Relaxed structures from a DFT study of Ga at the Σ5 (210)[001] symmetric tilt grain boundary in fcc Al

They can include metastable forms and reference structures, such as a clean host or a free molecule. Learned potentials proposed many of the starting structures, and made any amorphous part.

A periodic cell (Al159Ga), relaxed in r2SCAN with the first 25 atoms held:
160
Lattice="9.9866 4.4662 0 0 8.9323 0 0 0 29.5646" pbc="T T T"
Al 1.997 0.936 0
Al 0 5.402 0
Al 3.995 5.402 0
Al 7.989 5.402 0
Al 5.992 9.868 0
Al 1.997 3.582 1.27
Al 5.992 3.583 1.27
Al 0 8.049 1.27
Al 3.995 8.049 1.27
Al 7.989 8.049 1.27
Al 0 1.785 1.966
Al 1.997 6.252 1.966
Al 5.992 6.252 1.966
Al 3.995 10.718 1.966
Al 7.989 10.718 1.966
Al 0 1.785 27.598
Al 1.997 6.252 27.598
Al 5.992 6.252 27.598
Al 3.995 10.718 27.598
Al 7.989 10.718 27.598
Al 1.997 3.582 28.295
Al 5.992 3.583 28.295
Al 0 8.049 28.295
Al 3.995 8.049 28.295
Al 7.989 8.049 28.295
Al 0.001 4.486 2.903
Al 3.995 4.486 2.902
Al 7.99 4.486 2.902
Al 1.999 8.953 2.903
Al 5.993 8.952 2.903
Al 1.995 2.665 3.845
Al -0.001 7.131 3.845
Al 3.993 7.131 3.845
Al 7.988 7.131 3.845
Al 5.991 11.598 3.845
Al 1.995 5.358 4.701
Al 5.989 5.359 4.701
Al 9.984 5.358 4.701
Al 3.992 9.825 4.701
Al 7.987 9.825 4.7
Al 0 3.57 5.6
Al 3.995 3.571 5.6
Al 1.997 8.037 5.601
Al 5.992 8.037 5.601
Al 7.99 12.503 5.6
Al 1.998 1.77 6.497
Al 0.001 6.236 6.496
Al 3.996 6.236 6.496
Al 7.991 6.236 6.496
Al 5.993 10.702 6.496
Al 1.999 4.447 7.393
Al 5.995 4.448 7.391
Al 0.003 8.913 7.394
Al 3.997 8.914 7.393
Al 7.991 8.914 7.392
Al 0.002 2.659 8.289
Al 3.999 2.66 8.287
Al 2.001 7.124 8.289
Al 5.996 7.125 8.289
Al 7.992 11.591 8.289
Al 0.003 5.324 9.185
Al 4.001 5.325 9.184
Al 7.994 5.324 9.185
Al 2.002 9.79 9.186
Al 5.996 9.791 9.186
Al 2.003 3.535 10.081
Al 6 3.538 10.086
Al 0.004 8 10.085
Al 4.004 8.001 10.085
Al 7.996 8.004 10.086
Al 0.001 1.762 10.936
Al 2.003 6.226 10.941
Al 6.001 6.231 10.943
Al 4.005 10.696 10.935
Al 7.991 10.698 10.943
Al 0 4.416 11.88
Al 4.001 4.414 11.881
Al 7.994 4.411 11.888
Al 2 8.865 11.871
Al 5.996 8.878 11.887
Al 0.002 7.115 12.827
Al 4.001 7.116 12.826
Al 8 7.113 12.827
Al 5.989 11.581 12.827
Ga 1.998 2.656 12.858
Al 0.019 0.857 13.512
Al 2.005 5.324 13.518
Al 6 5.32 13.516
Al 3.986 9.791 13.513
Al 7.994 9.786 13.517
Al 4.017 3.528 14.808
Al 2.005 7.979 14.786
Al 6 7.979 14.785
Al 9.978 7.991 14.811
Al 7.998 12.445 14.784
Al 1.994 5.338 16.06
Al 5.991 5.347 16.062
Al 9.985 5.35 16.057
Al 3.99 9.816 16.057
Al 7.984 9.813 16.062
Al 1.999 2.676 16.77
Al 0.004 7.143 16.755
Al 3.995 7.143 16.755
Al 7.987 7.145 16.765
Al 5.999 11.611 16.766
Al 3.996 4.447 17.7
Al 7.993 4.446 17.694
Al 1.998 8.91 17.695
Al 5.99 8.912 17.693
Al 9.985 8.914 17.7
Al 0.001 1.796 18.634
Al 3.995 1.796 18.634
Al 1.998 6.263 18.631
Al 5.991 6.263 18.634
Al 7.99 10.729 18.634
Al 2 3.566 19.494
Al 5.994 3.567 19.493
Al 0.002 8.032 19.491
Al 3.996 8.032 19.491
Al 7.99 8.033 19.494
Al 0.004 5.351 20.387
Al 3.997 5.351 20.387
Al 7.992 5.351 20.385
Al 2 9.816 20.386
Al 5.995 9.816 20.386
Al 0.001 2.681 21.282
Al 3.995 2.681 21.283
Al 1.999 7.147 21.282
Al 5.992 7.147 21.282
Al 7.99 11.614 21.282
Al 0 -0.001 22.178
Al 1.997 4.465 22.179
Al 5.992 4.465 22.179
Al 3.994 8.931 22.178
Al 7.989 8.931 22.179
Al 1.996 1.783 23.075
Al -0.001 6.249 23.075
Al 3.993 6.249 23.075
Al 7.988 6.249 23.075
Al 5.991 10.715 23.075
Al 3.992 3.579 23.971
Al 7.986 3.579 23.971
Al 1.994 8.046 23.971
Al 5.989 8.045 23.971
Al 9.983 8.045 23.971
Al 1.995 5.364 24.865
Al 5.989 5.364 24.866
Al 9.984 5.363 24.865
Al 3.992 9.83 24.866
Al 7.987 9.83 24.866
Al 1.997 2.666 25.724
Al 0 7.132 25.724
Al 3.995 7.133 25.724
Al 7.989 7.132 25.724
Al 5.992 11.599 25.723
Al 3.993 4.484 26.66
Al 7.988 4.484 26.661
Al 1.996 8.95 26.661
Al 5.991 8.95 26.661
Al 9.985 8.95 26.661

A periodic cell (Al160Ga), relaxed in r2SCAN with the first 25 atoms held:
161
Lattice="9.9866 4.4662 0 0 8.9323 0 0 0 29.5646" pbc="T T T"
Al 1.997 0.936 0
Al 0 5.402 0
Al 3.995 5.402 0
Al 7.989 5.402 0
Al 5.992 9.868 0
Al 1.997 3.582 1.27
Al 5.992 3.583 1.27
Al 0 8.049 1.27
Al 3.995 8.049 1.27
Al 7.989 8.049 1.27
Al 0 1.785 1.966
Al 1.997 6.252 1.966
Al 5.992 6.252 1.966
Al 3.995 10.718 1.966
Al 7.989 10.718 1.966
Al 0 1.785 27.598
Al 1.997 6.252 27.598
Al 5.992 6.252 27.598
Al 3.995 10.718 27.598
Al 7.989 10.718 27.598
Al 1.997 3.582 28.295
Al 5.992 3.583 28.295
Al 0 8.049 28.295
Al 3.995 8.049 28.295
Al 7.989 8.049 28.295
Al 0 4.484 2.891
Al 3.995 4.483 2.892
Al 7.99 4.486 2.891
Al 1.999 8.953 2.893
Al 5.994 8.953 2.891
Al 1.995 2.663 3.834
Al 3.994 7.131 3.833
Al 7.988 7.13 3.833
Al 5.993 11.594 3.831
Al 9.984 11.596 3.832
Al 0 0.889 4.685
Al 1.994 5.359 4.677
Al 5.989 5.354 4.684
Al 3.993 9.822 4.687
Al 7.989 9.821 4.685
Al 0 3.568 5.577
Al 3.995 3.567 5.578
Al 1.998 8.034 5.581
Al 5.994 8.035 5.578
Al 7.989 12.499 5.581
Al 2 1.764 6.473
Al 0.002 6.234 6.474
Al 3.998 6.234 6.474
Al 7.99 6.232 6.469
Al 5.998 10.698 6.47
Al 2 4.449 7.346
Al 5.994 4.442 7.364
Al 0.007 8.909 7.367
Al 3.997 8.907 7.368
Al 7.994 8.909 7.366
Al 4.003 2.649 8.248
Al 9.985 7.116 8.247
Al 2.001 7.117 8.258
Al 6 7.123 8.256
Al 7.992 11.587 8.258
Al 0.001 5.327 9.148
Al 4.006 5.326 9.148
Al 7.989 5.318 9.144
Al 2.003 9.782 9.15
Al 6.006 9.785 9.143
Al 5.992 3.525 10.044
Al 2.006 3.554 9.969
Al 8.009 7.995 10.044
Al 0.01 7.995 10.055
Al 4.003 7.995 10.055
Al 2.003 6.218 10.915
Al 6.004 6.226 10.906
Al 9.979 6.217 10.899
Al 4.017 10.681 10.896
Al 7.997 10.691 10.905
Al 4.019 4.419 11.845
Al 7.963 4.394 11.813
Al 6.033 8.861 11.815
Al 9.977 8.888 11.846
Al 2.002 8.866 11.855
Al 2.007 2.689 12.543
Al 0.015 7.099 12.797
Al 3.994 7.099 12.791
Al 7.998 7.13 12.791
Al 5.998 11.592 12.791
Al 2.008 5.26 13.5
Al 6.019 5.338 13.505
Al 9.876 5.272 13.475
Al 4.124 9.739 13.472
Al 7.983 9.803 13.505
Ga 2.006 1.604 14.791
Al 4.092 3.576 14.794
Al 2.014 7.808 14.77
Al 6.009 7.978 14.787
Al 9.92 8.052 14.798
Al 7.999 12.444 14.784
Al 2.003 5.292 16.073
Al 9.856 5.315 16.099
Al 6.01 5.37 16.07
Al 4.136 9.775 16.099
Al 7.974 9.836 16.071
Al 6.001 2.696 16.796
Al 0.018 7.135 16.78
Al 3.995 7.135 16.785
Al 7.993 7.163 16.797
Al 2.002 2.725 17.024
Al 4.015 4.455 17.734
Al 2.004 8.906 17.712
Al 9.976 8.923 17.733
Al 7.96 4.433 17.768
Al 6.034 8.899 17.769
Al 2.001 6.255 18.657
Al 5.997 6.258 18.669
Al 9.978 6.251 18.676
Al 4.013 10.715 18.676
Al 7.996 10.725 18.67
Al 5.985 3.557 19.535
Al 0.008 8.027 19.521
Al 3.998 8.026 19.519
Al 8.005 8.022 19.534
Al 2.001 3.586 19.603
Al 7.989 5.343 20.43
Al 0 5.354 20.423
Al 4.004 5.354 20.423
Al 2.005 9.806 20.419
Al 6.004 9.81 20.43
Al 0 2.672 21.324
Al 4.002 2.671 21.324
Al 2.002 7.139 21.311
Al 5.997 7.144 21.313
Al 7.992 11.611 21.313
Al 2.002 4.465 22.225
Al 5.992 4.463 22.208
Al 0.004 8.926 22.203
Al 3.995 8.923 22.203
Al 7.993 8.925 22.204
Al 1.999 1.777 23.098
Al -0.001 6.247 23.095
Al 3.996 6.246 23.097
Al 7.989 6.244 23.102
Al 5.995 10.71 23.102
Al 3.993 3.575 23.993
Al 7.989 3.578 23.991
Al 1.996 8.042 23.991
Al 5.991 8.042 23.991
Al 9.985 8.041 23.993
Al 0 0.894 24.88
Al 1.997 5.363 24.89
Al 5.99 5.36 24.882
Al 3.993 9.826 24.881
Al 7.989 9.825 24.882
Al 1.999 2.664 25.734
Al 0 7.132 25.736
Al 3.996 7.13 25.735
Al 7.989 7.129 25.735
Al 5.993 11.595 25.737
Al -0.001 4.483 26.673
Al 3.995 4.484 26.673
Al 7.987 4.484 26.672
Al 1.997 8.95 26.671
Al 5.991 8.95 26.671

A periodic cell (Al159Ga), relaxed in r2SCAN with the first 25 atoms held:
160
Lattice="9.9866 4.4662 0 0 8.9323 0 0 0 29.5646" pbc="T T T"
Al 1.997 0.936 0
Al 0 5.402 0
Al 3.995 5.402 0
Al 7.989 5.402 0
Al 5.992 9.868 0
Al 1.997 3.582 1.27
Al 5.992 3.583 1.27
Al 0 8.049 1.27
Al 3.995 8.049 1.27
Al 7.989 8.049 1.27
Al 0 1.785 1.966
Al 1.997 6.252 1.966
Al 5.992 6.252 1.966
Al 3.995 10.718 1.966
Al 7.989 10.718 1.966
Al 0 1.785 27.598
Al 1.997 6.252 27.598
Al 5.992 6.252 27.598
Al 3.995 10.718 27.598
Al 7.989 10.718 27.598
Al 1.997 3.582 28.295
Al 5.992 3.583 28.295
Al 0 8.049 28.295
Al 3.995 8.049 28.295
Al 7.989 8.049 28.295
Al 0 4.488 2.903
Al 3.996 4.488 2.902
Al 7.991 4.488 2.902
Al 1.998 8.954 2.902
Al 5.993 8.954 2.903
Al 1.996 2.669 3.845
Al 3.993 7.135 3.844
Al 7.988 7.135 3.845
Al 5.99 11.601 3.844
Al 9.984 11.601 3.844
Al 1.994 5.364 4.7
Al 5.99 5.364 4.7
Al 9.984 5.364 4.702
Al 3.992 9.83 4.701
Al 7.986 9.83 4.701
Al -0.001 3.577 5.602
Al 3.995 3.577 5.599
Al 7.989 3.578 5.599
Al 1.996 8.044 5.599
Al 5.992 8.043 5.601
Al 1.998 1.778 6.498
Al 0.001 6.245 6.495
Al 3.996 6.244 6.495
Al 7.991 6.244 6.499
Al 5.993 10.71 6.495
Al 2 4.458 7.392
Al 5.992 4.456 7.393
Al 0.002 8.924 7.395
Al 3.997 8.923 7.392
Al 7.99 8.923 7.393
Al 0.004 2.671 8.293
Al 3.997 2.668 8.29
Al 2.003 7.138 8.287
Al 5.995 7.135 8.289
Al 7.99 11.603 8.288
Al 0.004 5.342 9.176
Al 3.999 5.338 9.185
Al 7.99 5.334 9.188
Al 2.004 9.801 9.188
Al 5.996 9.805 9.184
Al 2.011 3.548 10.079
Al 5.992 3.551 10.087
Al 0.006 8.015 10.086
Al 4.006 8.017 10.089
Al 7.987 8.013 10.079
Al 0.004 1.772 10.94
Al 5.995 6.242 10.945
Al 2.011 6.255 10.937
Al 4.003 10.709 10.944
Al 7.984 10.723 10.936
Ga -0.001 4.425 11.872
Al 3.988 4.423 11.886
Al 7.987 4.428 11.887
Al 2.004 8.897 11.888
Al 6.005 8.888 11.887
Al 2.003 2.653 12.835
Al 3.996 7.124 12.827
Al 7.988 7.119 12.836
Al 0.004 7.152 12.824
Al 5.995 11.59 12.827
Al 0.005 0.875 13.522
Al 1.984 5.33 13.51
Al 5.988 5.325 13.519
Al 4.009 9.792 13.519
Al 8.012 9.795 13.512
Al 0.005 3.485 14.828
Al 4.001 3.51 14.795
Al 2.005 7.976 14.79
Al 6 7.977 14.795
Al 7.997 12.441 14.791
Al 1.992 5.327 16.057
Al 5.99 5.332 16.064
Al 9.983 5.322 16.07
Al 3.99 9.797 16.064
Al 7.988 9.793 16.058
Al 2 2.66 16.768
Al 0.002 7.125 16.762
Al 3.995 7.128 16.758
Al 7.99 7.125 16.769
Al 5.995 11.594 16.757
Al 0 4.43 17.702
Al 3.995 4.432 17.697
Al 7.988 4.429 17.7
Al 1.999 8.895 17.701
Al 5.992 8.897 17.697
Al 0 1.781 18.64
Al 1.998 6.248 18.633
Al 5.991 6.25 18.636
Al 3.996 10.716 18.636
Al 7.988 10.714 18.633
Al 1.999 3.553 19.494
Al 5.993 3.553 19.493
Al 0.002 8.018 19.494
Al 3.997 8.02 19.493
Al 7.991 8.019 19.495
Al 0.003 5.339 20.388
Al 3.997 5.338 20.387
Al 7.991 5.338 20.389
Al 2.001 9.804 20.389
Al 5.995 9.804 20.388
Al 0.001 2.67 21.285
Al 3.996 2.67 21.284
Al 1.998 7.136 21.283
Al 5.993 7.136 21.284
Al 7.99 11.602 21.283
Al 1.997 4.456 22.18
Al 5.992 4.455 22.18
Al 0 8.921 22.18
Al 3.995 8.921 22.18
Al 7.989 8.921 22.18
Al 1.997 1.775 23.076
Al 3.994 6.241 23.076
Al 7.988 6.241 23.076
Al 5.991 10.707 23.076
Al 9.986 10.707 23.076
Al 3.992 3.572 23.972
Al 7.986 3.572 23.971
Al 1.995 8.039 23.971
Al 5.989 8.038 23.972
Al 9.984 8.038 23.973
Al 1.995 5.358 24.866
Al 5.99 5.359 24.866
Al 9.984 5.358 24.866
Al 3.992 9.825 24.866
Al 7.987 9.824 24.866
Al 1.998 2.662 25.724
Al 0 7.129 25.724
Al 3.995 7.129 25.724
Al 7.99 7.128 25.724
Al 5.992 11.595 25.724
Al 3.993 4.482 26.661
Al 7.988 4.482 26.661
Al 1.996 8.948 26.661
Al 5.991 8.948 26.661
Al 9.985 8.948 26.661

A periodic cell (Al159Ga), relaxed in r2SCAN with the first 25 atoms held:
160
Lattice="9.9866 4.4662 0 0 8.9323 0 0 0 29.5646" pbc="T T T"
Al 1.997 0.936 0
Al 0 5.402 0
Al 3.995 5.402 0
Al 7.989 5.402 0
Al 5.992 9.868 0
Al 1.997 3.582 1.27
Al 5.992 3.583 1.27
Al 0 8.049 1.27
Al 3.995 8.049 1.27
Al 7.989 8.049 1.27
Al 0 1.785 1.966
Al 1.997 6.252 1.966
Al 5.992 6.252 1.966
Al 3.995 10.718 1.966
Al 7.989 10.718 1.966
Al 0 1.785 27.598
Al 1.997 6.252 27.598
Al 5.992 6.252 27.598
Al 3.995 10.718 27.598
Al 7.989 10.718 27.598
Al 1.997 3.582 28.295
Al 5.992 3.583 28.295
Al 0 8.049 28.295
Al 3.995 8.049 28.295
Al 7.989 8.049 28.295
Al 0.001 4.488 2.902
Al 3.996 4.487 2.902
Al 7.991 4.487 2.904
Al 1.999 8.953 2.904
Al 5.993 8.953 2.902
Al 1.996 2.667 3.845
Al 3.993 7.133 3.845
Al 7.988 7.133 3.844
Al 5.991 11.6 3.845
Al 9.985 11.601 3.846
Al 1.995 5.362 4.701
Al 5.99 5.362 4.701
Al 9.984 5.362 4.703
Al 3.993 9.828 4.7
Al 7.986 9.828 4.701
Al 0 3.575 5.599
Al 3.995 3.574 5.6
Al 7.99 3.574 5.603
Al 1.997 8.041 5.602
Al 5.992 8.04 5.599
Al 2 1.775 6.497
Al 0.001 6.24 6.499
Al 3.997 6.241 6.495
Al 7.99 6.24 6.497
Al 5.993 10.706 6.496
Al 2.002 4.453 7.393
Al 5.995 4.451 7.393
Al 0.003 8.919 7.399
Al 3.996 8.918 7.393
Al 7.99 8.918 7.394
Al 0.004 2.668 8.278
Al 3.998 2.666 8.288
Al 2.002 7.129 8.292
Al 5.996 7.132 8.288
Al 7.991 11.595 8.292
Al 0.005 5.327 9.188
Al 4.002 5.331 9.186
Al 7.987 5.328 9.182
Al 2.009 9.795 9.183
Al 5.992 9.798 9.186
Al 2.01 3.549 10.087
Al 5.997 3.543 10.087
Al 0.007 8.003 10.088
Al 4.005 8.008 10.088
Al 7.989 8.017 10.085
Ga 0.005 1.785 10.93
Al 2.007 6.24 10.943
Al 6.003 6.239 10.944
Al 3.997 10.705 10.944
Al 7.993 10.706 10.942
Al 0.005 4.428 11.891
Al 3.998 4.422 11.884
Al 7.984 4.415 11.893
Al 2.012 8.88 11.895
Al 5.998 8.887 11.884
Al 2.016 2.659 12.846
Al 0.005 7.134 12.825
Al 4.003 7.122 12.825
Al 7.978 7.127 12.846
Al 5.994 11.588 12.825
Al 0.006 0.874 13.508
Al 2.004 5.334 13.516
Al 5.991 5.322 13.521
Al 4.01 9.788 13.52
Al 7.997 9.8 13.517
Al 0.007 3.509 14.781
Al 4.006 3.513 14.793
Al 2.007 7.98 14.792
Al 5.997 7.979 14.792
Al 7.996 12.447 14.792
Al 1.992 5.337 16.061
Al 5.99 5.338 16.064
Al 9.983 5.333 16.058
Al 3.989 9.804 16.063
Al 7.987 9.803 16.061
Al 1.996 2.67 16.756
Al 0.001 7.135 16.759
Al 3.996 7.135 16.759
Al 7.993 7.136 16.756
Al 5.994 11.601 16.759
Al -0.001 4.437 17.696
Al 3.993 4.438 17.696
Al 7.99 4.437 17.697
Al 1.996 8.903 17.697
Al 5.992 8.904 17.695
Al 0 1.789 18.631
Al 3.994 1.79 18.633
Al 1.997 6.256 18.634
Al 5.992 6.257 18.634
Al 7.989 10.723 18.634
Al 1.999 3.559 19.491
Al 5.994 3.56 19.492
Al 0.001 8.025 19.492
Al 3.996 8.026 19.492
Al 7.991 8.026 19.491
Al 0.003 5.344 20.386
Al 3.997 5.345 20.386
Al 7.992 5.344 20.386
Al 2 9.811 20.386
Al 5.994 9.811 20.386
Al 0.001 2.675 21.282
Al 3.995 2.676 21.282
Al 1.998 7.142 21.282
Al 5.993 7.142 21.282
Al 7.99 11.607 21.283
Al 1.997 4.46 22.178
Al 5.992 4.46 22.179
Al 0 8.926 22.178
Al 3.994 8.926 22.178
Al 7.989 8.926 22.178
Al 1.996 1.779 23.074
Al 3.993 6.245 23.075
Al 7.988 6.245 23.075
Al 5.991 10.711 23.074
Al 9.985 10.71 23.075
Al 3.991 3.576 23.971
Al 7.986 3.576 23.971
Al 1.994 8.042 23.971
Al 5.989 8.042 23.971
Al 9.983 8.041 23.971
Al 1.995 5.361 24.866
Al 5.989 5.361 24.866
Al 9.984 5.361 24.865
Al 3.992 9.827 24.865
Al 7.987 9.827 24.866
Al 1.997 2.664 25.723
Al 0 7.13 25.723
Al 3.995 7.13 25.723
Al 7.99 7.13 25.724
Al 5.992 11.597 25.723
Al 3.993 4.483 26.661
Al 7.988 4.483 26.661
Al 1.996 8.949 26.661
Al 5.99 8.949 26.66
Al 9.985 8.949 26.661

A slab (Al159Ga), relaxed in r2SCAN with the first 25 atoms held:
160
Lattice="9.9866 4.4662 0 0 8.9323 0 0 0 40.95" pbc="T T F"
Al 3.992 1.818 18.054
Al 1.994 6.284 18.054
Al 5.989 6.284 18.054
Al 9.984 6.283 18.054
Al 7.986 10.75 18.054
Al 1.994 3.62 18.771
Al 5.989 3.62 18.771
Al 3.992 8.086 18.771
Al 7.986 8.086 18.771
Al 9.984 12.552 18.771
Al 1.994 0.985 20.053
Al 3.992 5.451 20.053
Al 7.986 5.451 20.053
Al 5.989 9.917 20.053
Al 9.984 9.917 20.053
Al 1.994 3.634 21.32
Al 5.989 3.634 21.32
Al 3.992 8.1 21.32
Al 7.986 8.1 21.32
Al 9.984 12.566 21.32
Al 3.992 1.835 22.014
Al 1.994 6.3 22.014
Al 5.989 6.3 22.014
Al 9.984 6.3 22.014
Al 7.986 10.767 22.014
Al 1.991 5.417 6.481
Al 5.987 5.427 6.481
Ga 9.985 5.415 6.468
Al 3.999 9.893 6.481
Al 7.996 9.883 6.48
Al 1.994 2.741 7.159
Al 6 2.75 7.157
Al 0.003 7.213 7.16
Al 3.994 7.217 7.157
Al 7.998 7.208 7.161
Al 0 4.5 8.169
Al 3.993 4.502 8.163
Al 7.99 4.504 8.159
Al 1.996 8.97 8.159
Al 5.993 8.968 8.162
Al 0 1.831 9.058
Al 3.998 1.834 9.06
Al 1.996 6.301 9.058
Al 5.988 6.301 9.061
Al 7.991 10.767 9.058
Al 1.996 3.571 9.945
Al 5.992 3.573 9.945
Al 3.993 8.039 9.945
Al 7.988 8.038 9.944
Al 9.985 12.505 9.945
Al 0.001 5.353 10.846
Al 3.994 5.353 10.844
Al 7.991 5.353 10.842
Al 1.998 9.82 10.841
Al 5.994 9.819 10.844
Al 0.002 2.675 11.734
Al 3.996 2.675 11.733
Al 1.999 7.14 11.735
Al 5.993 7.141 11.734
Al 7.99 11.607 11.734
Al 1.996 4.465 12.633
Al 5.99 4.467 12.632
Al 9.985 4.465 12.632
Al 3.994 8.932 12.632
Al 7.988 8.931 12.633
Al 1.993 1.796 13.537
Al 3.99 6.263 13.537
Al 7.985 6.263 13.537
Al 5.988 10.73 13.538
Al 9.982 10.729 13.537
Al 3.992 3.597 14.437
Al 7.987 3.597 14.437
Al 1.994 8.063 14.437
Al 5.989 8.063 14.437
Al 9.984 8.063 14.437
Al 1.994 5.391 15.328
Al 5.99 5.391 15.328
Al 9.984 5.391 15.328
Al 3.992 9.857 15.328
Al 7.987 9.857 15.328
Al 1.995 2.699 16.187
Al 5.991 2.699 16.187
Al 3.992 7.165 16.187
Al 7.988 7.165 16.186
Al 9.985 11.631 16.187
Al 3.991 4.516 17.129
Al 7.986 4.516 17.13
Al 1.994 8.982 17.129
Al 5.989 8.982 17.129
Al 9.983 8.982 17.129
Al 3.991 4.533 22.956
Al 7.986 4.533 22.956
Al 1.994 8.999 22.956
Al 5.989 8.999 22.956
Al 9.983 8.999 22.956
Al 1.994 2.712 23.894
Al 5.989 2.712 23.894
Al 3.991 7.178 23.894
Al 7.986 7.178 23.894
Al 9.984 11.644 23.894
Al 1.989 5.407 24.754
Al 5.984 5.408 24.753
Al 9.979 5.408 24.753
Al 3.987 9.874 24.754
Al 7.981 9.873 24.754
Al 3.989 3.617 25.65
Al 7.984 3.617 25.65
Al 1.992 8.083 25.651
Al 5.986 8.083 25.65
Al 9.981 8.083 25.651
Al 1.995 1.813 26.545
Al 3.992 6.28 26.545
Al 7.987 6.28 26.545
Al 5.989 10.746 26.545
Al 9.984 10.746 26.545
Al 1.991 4.487 27.438
Al 5.986 4.487 27.438
Al 9.98 4.487 27.438
Al 3.988 8.953 27.438
Al 7.983 8.953 27.438
Al 3.99 2.692 28.342
Al 1.992 7.158 28.342
Al 5.987 7.158 28.342
Al 9.981 7.158 28.342
Al 7.984 11.624 28.342
Al 1.99 0.897 29.234
Al 3.988 5.364 29.234
Al 7.982 5.364 29.234
Al 5.985 9.83 29.234
Al 9.98 9.83 29.234
Al 1.991 3.576 30.129
Al 5.986 3.576 30.129
Al 3.988 8.042 30.129
Al 7.983 8.042 30.129
Al 9.98 12.508 30.129
Al 3.985 1.794 31.027
Al 1.988 6.26 31.027
Al 5.982 6.26 31.027
Al 9.977 6.26 31.027
Al 7.979 10.726 31.027
Al 3.984 4.521 31.915
Al 7.978 4.521 31.915
Al 1.986 8.988 31.915
Al 5.981 8.988 31.915
Al 9.976 8.987 31.915
Al 1.986 2.725 32.807
Al 5.98 2.724 32.807
Al 3.983 7.191 32.807
Al 7.978 7.191 32.807
Al 9.975 11.657 32.807
Al 1.984 5.435 33.814
Al 5.979 5.435 33.815
Al 9.974 5.435 33.815
Al 3.982 9.901 33.814
Al 7.977 9.902 33.814
Al 3.985 3.638 34.494
Al 7.98 3.638 34.494
Al 1.987 8.104 34.494
Al 5.982 8.105 34.494
Al 9.977 8.104 34.494

A slab (Al160Ga), relaxed in r2SCAN with the first 25 atoms held:
161
Lattice="9.9866 4.4662 0 0 8.9323 0 0 0 40.95" pbc="T T F"
Al 3.992 1.818 18.054
Al 1.994 6.284 18.054
Al 5.989 6.284 18.054
Al 9.984 6.283 18.054
Al 7.986 10.75 18.054
Al 1.994 3.62 18.771
Al 5.989 3.62 18.771
Al 3.992 8.086 18.771
Al 7.986 8.086 18.771
Al 9.984 12.552 18.771
Al 1.994 0.985 20.053
Al 3.992 5.451 20.053
Al 7.986 5.451 20.053
Al 5.989 9.917 20.053
Al 9.984 9.917 20.053
Al 1.994 3.634 21.32
Al 5.989 3.634 21.32
Al 3.992 8.1 21.32
Al 7.986 8.1 21.32
Al 9.984 12.566 21.32
Al 3.992 1.835 22.014
Al 1.994 6.3 22.014
Al 5.989 6.3 22.014
Al 9.984 6.3 22.014
Al 7.986 10.767 22.014
Ga 9.981 8.073 5.612
Al 1.926 5.384 6.428
Al 8.053 9.852 6.425
Al 5.967 5.398 6.482
Al 9.983 5.468 6.478
Al 4.014 9.862 6.478
Al 6.01 2.723 7.143
Al 3.977 7.189 7.146
Al 2.06 2.704 7.242
Al 0 7.247 7.165
Al 7.925 7.172 7.244
Al 3.965 4.481 8.127
Al 6.014 8.947 8.128
Al 7.977 4.499 8.153
Al 2.002 8.965 8.152
Al 9.984 8.961 8.254
Al 2.001 6.288 9.039
Al 7.983 10.753 9.039
Al 4.025 1.808 9.075
Al 5.956 6.274 9.076
Al 9.983 6.281 9.083
Al 5.984 3.569 9.942
Al 3.998 8.036 9.944
Al 9.982 12.496 9.934
Al 2.004 3.555 9.966
Al 7.979 8.024 9.964
Al 3.983 5.343 10.837
Al 7.981 5.345 10.845
Al 2.001 9.811 10.842
Al 6 9.809 10.834
Al 9.985 9.834 10.868
Al 0 2.672 11.748
Al 3.997 2.674 11.747
Al 2.004 7.138 11.725
Al 5.988 7.137 11.745
Al 7.982 11.607 11.723
Al 1.998 4.471 12.64
Al 5.989 4.463 12.634
Al 9.983 4.466 12.63
Al 3.993 8.932 12.636
Al 7.981 8.935 12.641
Al 1.994 1.794 13.542
Al 3.99 6.263 13.538
Al 7.986 6.262 13.541
Al 5.988 10.727 13.536
Al 9.982 10.736 13.54
Al 3.993 3.598 14.442
Al 7.983 3.599 14.435
Al 1.996 8.064 14.435
Al 5.988 8.063 14.441
Al 9.981 8.067 14.434
Al 1.994 5.391 15.328
Al 5.987 5.39 15.327
Al 9.983 5.391 15.328
Al 3.992 9.857 15.33
Al 7.984 9.857 15.327
Al 1.994 2.698 16.186
Al 5.992 2.696 16.187
Al 3.991 7.164 16.187
Al 7.988 7.166 16.184
Al 9.985 11.634 16.188
Al 3.99 4.516 17.13
Al 7.985 4.515 17.128
Al 1.995 8.983 17.128
Al 5.99 8.984 17.131
Al 9.984 8.983 17.129
Al 3.99 4.533 22.956
Al 7.987 4.534 22.956
Al 1.995 9.001 22.955
Al 5.989 8.999 22.956
Al 9.983 9 22.954
Al 1.994 2.712 23.895
Al 5.989 2.713 23.893
Al 3.992 7.179 23.893
Al 7.987 7.179 23.893
Al 9.984 11.645 23.894
Al 1.99 5.408 24.753
Al 5.984 5.408 24.753
Al 9.98 5.408 24.753
Al 3.986 9.875 24.754
Al 7.982 9.874 24.754
Al 3.989 3.617 25.65
Al 7.984 3.617 25.65
Al 1.992 8.084 25.65
Al 5.987 8.083 25.65
Al 9.981 8.083 25.65
Al 1.995 1.815 26.545
Al 3.993 6.28 26.543
Al 7.986 6.28 26.544
Al 5.989 10.746 26.544
Al 9.985 10.746 26.544
Al 1.992 4.488 27.438
Al 5.987 4.487 27.438
Al 9.981 4.487 27.437
Al 3.989 8.954 27.438
Al 7.983 8.954 27.438
Al 3.99 2.693 28.342
Al 1.994 7.159 28.342
Al 5.988 7.159 28.341
Al 9.982 7.16 28.341
Al 7.985 11.625 28.341
Al 1.991 0.899 29.234
Al 3.988 5.364 29.233
Al 7.983 5.364 29.233
Al 5.986 9.831 29.233
Al 9.981 9.831 29.234
Al 1.991 3.577 30.129
Al 5.987 3.577 30.128
Al 3.989 8.043 30.128
Al 7.984 8.044 30.128
Al 9.982 12.509 30.128
Al 3.986 1.795 31.026
Al 1.988 6.262 31.028
Al 5.983 6.261 31.026
Al 9.978 6.261 31.027
Al 7.981 10.728 31.026
Al 3.985 4.522 31.914
Al 7.98 4.522 31.913
Al 1.988 8.989 31.914
Al 5.982 8.989 31.913
Al 9.977 8.99 31.915
Al 1.987 2.726 32.807
Al 5.982 2.726 32.807
Al 3.984 7.193 32.806
Al 7.979 7.192 32.805
Al 9.976 11.659 32.807
Al 1.986 5.437 33.815
Al 5.981 5.436 33.812
Al 9.975 5.437 33.813
Al 3.983 9.902 33.812
Al 7.979 9.903 33.814
Al 3.985 3.64 34.492
Al 7.981 3.642 34.493
Al 1.989 8.106 34.492
Al 5.985 8.106 34.492
Al 9.977 8.106 34.493
